Relaxed surfaces of MnCo (Pm-3m)

Miller indices refer to the conventional cell with roughly a = 2.9 Å. A slab's termination, or an adsorbate's site, needn't be the most stable one. Unless it was free, the lattice is the bulk crystal's, which may come from another functional.

A (110) slab (5 Co and 5 Mn atoms, net moment 23.9 μB), relaxed in r2SCAN:
10
Lattice="2.8411 0 0 0 4.0179 0 0 0 22.3158" pbc="T T F"
Co 1.421 2.009 7.065
Mn 0 0 7.187
Mn 0 2.009 9.13
Co 1.421 0 9.157
Mn 0 0 11.158
Co 1.421 2.009 11.158
Co 1.421 0 13.159
Mn 0 2.009 13.185
Mn 0 0 15.129
Co 1.421 2.009 15.25

A (110) slab with H added as an adsorbate (20 Co, 1 H and 20 Mn atoms, net moment 95.3 μB), relaxed in r2SCAN with the first 24 atoms held:
41
Lattice="5.6822 4.0179 0 -5.6822 4.0179 0 0 0 22.3158" pbc="T T F"
Co -1.421 2.009 5.815
Co 1.421 2.009 5.815
Co -1.421 6.027 5.815
Co 1.421 6.027 5.815
Mn 0 0 5.937
Mn -2.841 4.018 5.937
Mn 0 4.018 5.937
Mn 2.841 4.018 5.937
Mn -2.841 2.009 7.88
Mn 0 2.009 7.88
Mn 2.841 2.009 7.88
Co -4.262 4.018 7.907
Co -1.421 4.018 7.907
Co 1.421 4.018 7.907
Co 4.262 4.018 7.907
Mn 0 6.027 7.88
Mn 0 0 9.908
Co -1.421 2.009 9.908
Co 1.421 2.009 9.908
Mn -2.841 4.018 9.908
Mn 0 4.018 9.908
Mn 2.841 4.018 9.908
Co -1.421 6.027 9.908
Co 1.421 6.027 9.908
Mn -2.837 2.007 11.934
Mn 0 2.009 11.939
Mn 2.841 2.009 11.939
Co -4.262 4.018 11.902
Co -1.426 4.019 11.924
Co 1.421 4.019 11.919
Co 4.267 4.019 11.924
Mn -0.004 6.025 11.934
Mn -5.663 4.008 13.884
Mn -2.86 4.008 13.884
Mn 0.008 4.026 13.887
Mn 2.833 4.026 13.887
Co -1.411 2.006 13.996
Co 1.421 2.002 14.008
Co -1.43 6.024 13.996
Co 1.421 6.075 14.013
H -4.262 3.47 14.986

A (110) slab with H added as an adsorbate (20 Co, 1 H and 20 Mn atoms, net moment 95.4 μB), relaxed in r2SCAN with the first 24 atoms held:
41
Lattice="5.6822 4.0179 0 -5.6822 4.0179 0 0 0 22.3158" pbc="T T F"
Co -1.421 2.009 5.815
Co 1.421 2.009 5.815
Co -1.421 6.027 5.815
Co 1.421 6.027 5.815
Mn 0 0 5.937
Mn -2.841 4.018 5.937
Mn 0 4.018 5.937
Mn 2.841 4.018 5.937
Mn -2.841 2.009 7.88
Mn 0 2.009 7.88
Mn 2.841 2.009 7.88
Co -4.262 4.018 7.907
Co -1.421 4.018 7.907
Co 1.421 4.018 7.907
Co 4.262 4.018 7.907
Mn 0 6.027 7.88
Mn 0 0 9.908
Co -1.421 2.009 9.908
Co 1.421 2.009 9.908
Mn -2.841 4.018 9.908
Mn 0 4.018 9.908
Mn 2.841 4.018 9.908
Co -1.421 6.027 9.908
Co 1.421 6.027 9.908
Mn -2.84 2.008 11.941
Mn -0.001 2.01 11.941
Mn 2.842 2.01 11.941
Co -4.262 4.018 11.899
Co -1.419 4.018 11.921
Co 1.421 4.018 11.92
Co 4.26 4.018 11.921
Mn -0.001 6.026 11.941
Mn 0 0 13.861
Mn -2.841 4.018 13.861
Mn 0.019 4.018 13.897
Mn 2.822 4.018 13.897
Co -1.421 2.009 14.007
Co 1.421 1.953 14.036
Co -1.421 6.027 14.007
Co 1.421 6.082 14.036
H -4.262 4.018 14.974

A (110) slab with H added as an adsorbate (20 Co, 1 H and 20 Mn atoms, net moment 95 μB), relaxed in r2SCAN with the first 24 atoms held:
41
Lattice="5.6822 4.0179 0 -5.6822 4.0179 0 0 0 22.3158" pbc="T T F"
Co -1.421 2.009 5.815
Co 1.421 2.009 5.815
Co -1.421 6.027 5.815
Co 1.421 6.027 5.815
Mn 0 0 5.937
Mn -2.841 4.018 5.937
Mn 0 4.018 5.937
Mn 2.841 4.018 5.937
Mn -2.841 2.009 7.88
Mn 0 2.009 7.88
Mn 2.841 2.009 7.88
Co -4.262 4.018 7.907
Co -1.421 4.018 7.907
Co 1.421 4.018 7.907
Co 4.262 4.018 7.907
Mn 0 6.027 7.88
Mn 0 0 9.908
Co -1.421 2.009 9.908
Co 1.421 2.009 9.908
Mn -2.841 4.018 9.908
Mn 0 4.018 9.908
Mn 2.841 4.018 9.908
Co -1.421 6.027 9.908
Co 1.421 6.027 9.908
Mn -2.841 2.009 11.944
Mn 0.001 2.009 11.939
Mn 2.841 2.009 11.914
Co -4.257 4.018 11.911
Co -1.425 4.018 11.911
Co 1.425 4.018 11.911
Co 4.257 4.018 11.911
Mn -0.001 6.027 11.939
Mn 0 0 13.881
Mn -2.841 4.022 13.911
Mn 0 4.018 13.881
Mn 2.841 4.013 13.911
Co -1.412 2.009 13.986
Co 1.379 2.009 14.013
Co -1.379 6.027 14.013
Co 1.412 6.027 13.986
H 2.841 2.009 14.85

A (110) slab with S added as an adsorbate (20 Co, 20 Mn and 1 S atoms, net moment 94.9 μB), relaxed in r2SCAN with the first 24 atoms held:
41
Lattice="5.6822 4.0179 0 -5.6822 4.0179 0 0 0 22.3158" pbc="T T F"
Co -1.421 2.009 5.815
Co 1.421 2.009 5.815
Co -1.421 6.027 5.815
Co 1.421 6.027 5.815
Mn 0 0 5.937
Mn -2.841 4.018 5.937
Mn 0 4.018 5.937
Mn 2.841 4.018 5.937
Mn -2.841 2.009 7.88
Mn 0 2.009 7.88
Mn 2.841 2.009 7.88
Co -4.262 4.018 7.907
Co -1.421 4.018 7.907
Co 1.421 4.018 7.907
Co 4.262 4.018 7.907
Mn 0 6.027 7.88
Mn 0 0 9.908
Co -1.421 2.009 9.908
Co 1.421 2.009 9.908
Mn -2.841 4.018 9.908
Mn 0 4.018 9.908
Mn 2.841 4.018 9.908
Co -1.421 6.027 9.908
Co 1.421 6.027 9.908
Mn -2.83 2.009 11.927
Mn 0 2.009 11.946
Mn 2.83 2.009 11.927
Co -4.268 4.016 11.922
Co -1.414 4.02 11.922
Co 1.414 4.02 11.922
Co 4.268 4.016 11.922
Mn 0 6.027 11.901
Mn -2.841 4.018 13.885
Mn 0 4.03 13.934
Mn 2.841 4.018 13.885
Mn 0 8.023 13.934
Co -1.426 2.009 13.979
Co 1.426 2.009 13.979
Co -1.488 6.027 13.981
Co 1.488 6.027 13.981
S 0 6.027 15.514

A (110) slab (20 Co and 20 Mn atoms, net moment 95.5 μB), relaxed in r2SCAN with the first 24 atoms held:
40
Lattice="5.6822 4.0179 0 -5.6822 4.0179 0 0 0 22.3158" pbc="T T F"
Co -1.421 2.009 5.815
Co 1.421 2.009 5.815
Co -1.421 6.027 5.815
Co 1.421 6.027 5.815
Mn 0 0 5.937
Mn -2.841 4.018 5.937
Mn 0 4.018 5.937
Mn 2.841 4.018 5.937
Mn -2.841 2.009 7.88
Mn 0 2.009 7.88
Mn 2.841 2.009 7.88
Co -4.262 4.018 7.907
Co -1.421 4.018 7.907
Co 1.421 4.018 7.907
Co 4.262 4.018 7.907
Mn 0 6.027 7.88
Mn 0 0 9.908
Co -1.421 2.009 9.908
Co 1.421 2.009 9.908
Mn -2.841 4.018 9.908
Mn 0 4.018 9.908
Mn 2.841 4.018 9.908
Co -1.421 6.027 9.908
Co 1.421 6.027 9.908
Mn -2.841 2.009 11.939
Mn 0 2.009 11.937
Mn 2.841 2.009 11.938
Co -4.261 4.017 11.909
Co -1.421 4.017 11.909
Co 1.421 4.018 11.909
Co 4.261 4.018 11.909
Mn 0 6.027 11.937
Mn 0 0 13.881
Mn -2.841 4.017 13.884
Mn 0 4.018 13.881
Mn 2.841 4.019 13.884
Co -1.416 2.009 14
Co 1.42 2.009 13.998
Co -1.42 6.027 13.998
Co 1.416 6.027 14
